Relaxed surfaces of Tl2ZnSiTe4 (I-42m)

Miller indices refer to the conventional cell with roughly a = 8.4 Å, c = 6.7 Å. A slab's termination, or an adsorbate's site, needn't be the most stable one. Unless it was free, the lattice is the bulk crystal's, which may come from another functional.

A (110) slab (3 Si, 12 Te, 6 Tl and 3 Zn atoms), relaxed in r2SCAN+rVV10:
24
Lattice="6.7764 0 0 3.3882 5.974 0 0 0 32.3221" pbc="T T F"
Tl 6.91 2.92 7.587
Te 4.929 0.036 8.179
Te 5.194 4.003 10.123
Zn 10.129 5.955 10.135
Si 3.392 0.017 10.169
Te 1.772 1.97 10.247
Te 8.365 5.967 12.153
Tl 3.394 2.98 13.191
Tl 6.758 2.994 13.156
Te 1.582 0.018 14.179
Zn 3.379 0.009 16.161
Si 6.77 0.014 16.161
Te 5.175 1.99 16.161
Te 8.57 4.005 16.161
Te 1.582 0.018 18.143
Tl 3.394 2.98 19.131
Tl 6.758 2.994 19.166
Te 8.365 5.967 20.169
Te 1.772 1.97 22.075
Si 3.392 0.017 22.153
Te 5.194 4.003 22.199
Zn 10.129 5.955 22.187
Te 4.929 0.036 24.143
Tl 6.91 2.92 24.736

A (110) slab (3 Si, 12 Te, 6 Tl and 3 Zn atoms), relaxed in r2SCAN+rVV10 with the first 11 atoms held:
24
Lattice="6.7764 0 0 3.3882 5.974 0 0 0 31.3161" pbc="T T F"
Te 4.978 0 12.168
Tl 3.388 2.987 13.174
Tl 6.776 2.987 13.174
Te 1.59 0 14.18
Si 0 0 16.161
Zn 3.388 0 16.161
Te 5.186 1.981 16.161
Te 8.575 3.993 16.161
Te 1.59 0 18.142
Tl 3.388 2.987 19.148
Tl 6.776 2.987 19.148
Tl 1.854 2.908 7.142
Tl 5.243 3.066 7.142
Te 4.981 0 8.166
Te 1.789 1.975 10.148
Te 5.177 3.999 10.148
Si 3.402 0 10.18
Zn 6.76 0 10.199
Te 4.951 0 19.972
Si 3.339 0 21.95
Te 1.748 1.974 22.042
Te 5.136 4 22.042
Zn 6.715 0 22.069
Te 4.876 0 23.913

A (100) slab (3 Si, 12 Te, 6 Tl and 3 Zn atoms), relaxed in r2SCAN+rVV10:
24
Lattice="6.7764 0 0 0 8.4486 0 0 0 25.6501" pbc="T T F"
Te 1.821 1.392 7.204
Te 4.956 7.056 7.204
Zn 0 0 8.534
Si 3.388 0 8.586
Tl 0 4.224 8.747
Tl 3.388 4.224 8.717
Te 4.98 1.4 10.019
Te 1.797 7.049 10.019
Te 1.591 2.829 11.414
Te 5.186 5.62 11.414
Tl 0 0 12.825
Tl 3.388 0 12.825
Si 0 4.224 12.825
Zn 3.388 4.224 12.825
Te 5.186 2.829 14.236
Te 1.591 5.62 14.236
Te 1.797 1.4 15.632
Te 4.98 7.049 15.632
Tl 0 4.224 16.904
Tl 3.388 4.224 16.934
Zn 0 0 17.117
Si 3.388 0 17.064
Te 4.956 1.392 18.447
Te 1.821 7.056 18.447

A (310) slab (4 Si, 16 Te, 8 Tl and 4 Zn atoms), relaxed in r2SCAN+rVV10 with the first 10 atoms held:
32
Lattice="6.7764 0 0 3.3882 13.3584 0 0 0 25.9587" pbc="T T F"
Si 3.388 8.015 11.644
Zn 6.776 8.015 11.644
Te 1.59 1.786 12.543
Te 1.798 6.243 12.529
Tl 3.388 12.023 12.979
Tl 6.776 12.023 12.979
Te 5.186 4.444 13.429
Te 4.978 8.901 13.415
Zn 3.388 2.672 14.315
Si 6.776 2.672 14.315
Te 8.348 12.548 7.394
Te 1.842 1.754 8.183
Zn 3.412 13.304 9.03
Si 3.414 0.006 9.128
Te 4.969 7.138 9.917
Te 5.208 11.602 10.048
Tl 6.876 3.565 10.177
Tl 3.526 4.062 10.422
Te 8.569 9.778 10.813
Te 4.964 0.926 10.964
Te 5.197 0.886 15.25
Te 8.407 9.833 15.345
Tl 3.368 6.782 15.439
Tl 6.748 6.874 15.432
Te 1.559 3.538 16.129
Te 5.189 12.374 16.197
Si 6.79 10.613 17.14
Zn 3.382 10.538 17.232
Tl 3.241 1.282 17.923
Te 5.239 8.858 18.028
Tl 6.63 0.847 18.153
Te 8.328 11.519 18.929

A (321) slab (5 Si, 20 Te, 10 Tl and 5 Zn atoms), relaxed in r2SCAN+rVV10 with the first 16 atoms held:
40
Lattice="6.868 0 0 -1.4896 15.9009 0 0 0 24.7154" pbc="T T F"
Te 0.836 2.355 10.578
Si 5.196 2.731 10.731
Tl 4.452 10.682 10.731
Te -0.602 13.707 10.872
Te 1.069 10.22 11.629
Zn 3.525 5.463 11.838
Tl 2.78 13.413 11.838
Te 0.915 6.006 12.059
Te 4.361 7.818 12.793
Tl 2.598 0.243 12.945
Si 1.853 8.194 12.945
Te 4.412 3.269 13.086
Te 4.594 15.682 13.844
Tl 0.927 2.975 14.053
Zn 0.182 10.925 14.053
Te 4.44 11.469 14.273
Te -0.63 15.158 7.172
Tl 2.484 1.994 7.626
Te -0.725 11.029 7.666
Zn 1.791 10.434 8.159
Te 2.736 12.865 8.393
Si 0.242 13.203 8.519
Tl 1.416 5.417 8.627
Te 2.975 8.259 8.587
Tl -0.49 8.107 9.447
Te 4.522 4.805 9.453
Zn -1.473 15.86 9.558
Te 4.276 0.543 9.85
Te 1.013 13.284 14.95
Tl 5.983 5.663 15.055
Si 5.382 13.676 15.191
Te 1.077 8.716 15.307
Tl 4.327 8.544 16.01
Zn 5.249 0.396 16.32
Te 2.708 5.234 16.253
Te 2.62 0.953 16.496
Si 3.755 3.105 16.647
Tl 2.686 11.649 17.145
Te 6.108 2.807 17.195
Te 4.716 14.164 17.551
